Relaxed crystal structures

Mg23Zn8GeS32 (P-42m), relaxed in r2SCANh:
{"group": "P-42m", "cell": {"a": 11.218, "c": 11.191}, "sites": [["Mg", "1a", 0, 0, 0], ["Mg", "1b", 0.5, 0.5, 0.5], ["Mg", "1c", 0, 0, 0.5], ["Mg", "2e", 0.5, 0, 0], ["Mg", "2f", 0.5, 0, 0.5], ["Mg", "8o", 0, 0.2498, 0.2504], ["Mg", "8o", 0.2478, 0.4997, 0.252], ["Zn", "4n", 0.247, 0.247, 0.0004], ["Zn", "4n", 0.2498, 0.2498, 0.4998], ["Ge", "1d", 0.5, 0.5, 0], ["S", "4n", 0.1265, 0.1265, 0.8773], ["S", "4n", 0.128, 0.128, 0.3781], ["S", "4n", 0.3641, 0.3641, 0.8714], ["S", "4n", 0.3719, 0.3719, 0.378], ["S", "8o", 0.127, 0.3714, 0.6208], ["S", "8o", 0.1278, 0.3717, 0.1221]]}

PbMg23Zn8S32 (P-42m), relaxed in r2SCANh:
{"group": "P-42m", "cell": {"a": 11.243, "c": 11.22}, "sites": [["Pb", "1a", 0, 0, 0], ["Mg", "1b", 0.5, 0.5, 0.5], ["Mg", "1c", 0, 0, 0.5], ["Mg", "1d", 0.5, 0.5, 0], ["Mg", "2e", 0.5, 0, 0], ["Mg", "2f", 0.5, 0, 0.5], ["Mg", "8o", 0.0001, 0.2549, 0.2547], ["Mg", "8o", 0.2505, 0.4997, 0.2505], ["Zn", "4n", 0.2506, 0.2506, 0.4995], ["Zn", "4n", 0.2554, 0.2554, 0.9997], ["S", "4n", 0.1282, 0.1282, 0.378], ["S", "4n", 0.1448, 0.1448, 0.8619], ["S", "4n", 0.3721, 0.3721, 0.3781], ["S", "4n", 0.3751, 0.3751, 0.8765], ["S", "8o", 0.1285, 0.3719, 0.122], ["S", "8o", 0.1294, 0.3744, 0.6192]]}

BaMg24Zn7S32 (P-43m), relaxed in r2SCANh:
{"group": "P-43m", "cell": {"a": 11.274}, "sites": [["Ba", "1a", 0, 0, 0], ["Mg", "12i", 0.2507, 0.2507, 0.4995], ["Mg", "12i", 0.2587, 0.2587, 0.9985], ["Zn", "1b", 0.5, 0.5, 0.5], ["Zn", "3c", 0, 0.5, 0.5], ["Zn", "3d", 0.5, 0, 0], ["S", "4e", 0.3782, 0.3782, 0.3782], ["S", "4e", 0.8503, 0.8503, 0.8503], ["S", "12i", 0.122, 0.122, 0.3772], ["S", "12i", 0.3829, 0.3829, 0.8755]]}

CaMg23Zn8S32 (P-42m), relaxed in r2SCANh:
{"group": "P-42m", "cell": {"a": 11.228, "c": 11.218}, "sites": [["Ca", "1a", 0, 0, 0], ["Mg", "1b", 0.5, 0.5, 0.5], ["Mg", "1c", 0, 0, 0.5], ["Mg", "1d", 0.5, 0.5, 0], ["Mg", "2e", 0.5, 0, 0], ["Mg", "2f", 0.5, 0, 0.5], ["Mg", "8o", 0.0005, 0.2536, 0.2535], ["Mg", "8o", 0.2503, 0.4996, 0.7498], ["Zn", "4n", 0.2505, 0.2505, 0.5005], ["Zn", "4n", 0.2536, 0.2536, 0.0008], ["S", "4n", 0.1282, 0.1282, 0.6221], ["S", "4n", 0.1386, 0.1386, 0.1326], ["S", "4n", 0.3721, 0.3721, 0.622], ["S", "4n", 0.3742, 0.3742, 0.123], ["S", "8o", 0.1282, 0.3718, 0.878], ["S", "8o", 0.1292, 0.3739, 0.38]]}

Mg23Zn8SnS32 (P-42m), relaxed in r2SCANh:
{"group": "P-42m", "cell": {"a": 11.24, "c": 11.211}, "sites": [["Mg", "1a", 0, 0, 0], ["Mg", "1b", 0.5, 0.5, 0.5], ["Mg", "1c", 0, 0, 0.5], ["Mg", "2e", 0.5, 0, 0], ["Mg", "2f", 0.5, 0, 0.5], ["Mg", "8o", 0.0002, 0.2496, 0.2506], ["Mg", "8o", 0.2457, 0.4998, 0.2541], ["Zn", "4n", 0.2448, 0.2448, 0.0001], ["Zn", "4n", 0.2495, 0.2495, 0.4996], ["Sn", "1d", 0.5, 0.5, 0], ["S", "4n", 0.1251, 0.1251, 0.8766], ["S", "4n", 0.128, 0.128, 0.3782], ["S", "4n", 0.3569, 0.3569, 0.8641], ["S", "4n", 0.3719, 0.3719, 0.378], ["S", "8o", 0.1259, 0.3708, 0.6195], ["S", "8o", 0.1279, 0.3715, 0.122]]}

Mg24CdZn7S32 (P-43m), relaxed in r2SCANh:
{"group": "P-43m", "cell": {"a": 11.212}, "sites": [["Mg", "12i", 0.2503, 0.2503, 0.5], ["Mg", "12i", 0.2527, 0.2527, 0.0001], ["Cd", "1a", 0, 0, 0], ["Zn", "1b", 0.5, 0.5, 0.5], ["Zn", "3c", 0, 0.5, 0.5], ["Zn", "3d", 0.5, 0, 0], ["S", "4e", 0.3781, 0.3781, 0.3781], ["S", "4e", 0.8697, 0.8697, 0.8697], ["S", "12i", 0.1221, 0.1221, 0.3783], ["S", "12i", 0.3794, 0.3794, 0.8773]]}

SrMg24Zn7S32 (P-43m), relaxed in r2SCANh:
{"group": "P-43m", "cell": {"a": 11.255}, "sites": [["Sr", "1a", 0, 0, 0], ["Mg", "12i", 0.2506, 0.2506, 0.5004], ["Mg", "12i", 0.257, 0.257, 0.0011], ["Zn", "1b", 0.5, 0.5, 0.5], ["Zn", "3c", 0, 0.5, 0.5], ["Zn", "3d", 0.5, 0, 0], ["S", "4e", 0.1432, 0.1432, 0.1432], ["S", "4e", 0.6219, 0.6219, 0.6219], ["S", "12i", 0.1221, 0.1221, 0.6224], ["S", "12i", 0.3818, 0.3818, 0.124]]}

Mg25Zn7S32 (P-43m), no spin, relaxed in r2SCANh:
{"group": "P-43m", "cell": {"a": 11.201}, "sites": [["Mg", "1a", 0, 0, 0], ["Mg", "12i", 0.2501, 0.2501, 0.5001], ["Mg", "12i", 0.2516, 0.2516, 0.0003], ["Zn", "1b", 0.5, 0.5, 0.5], ["Zn", "3c", 0, 0.5, 0.5], ["Zn", "3d", 0.5, 0, 0], ["S", "4e", 0.1261, 0.1261, 0.1261], ["S", "4e", 0.6219, 0.6219, 0.6219], ["S", "12i", 0.122, 0.122, 0.6219], ["S", "12i", 0.3788, 0.3788, 0.1224]]}
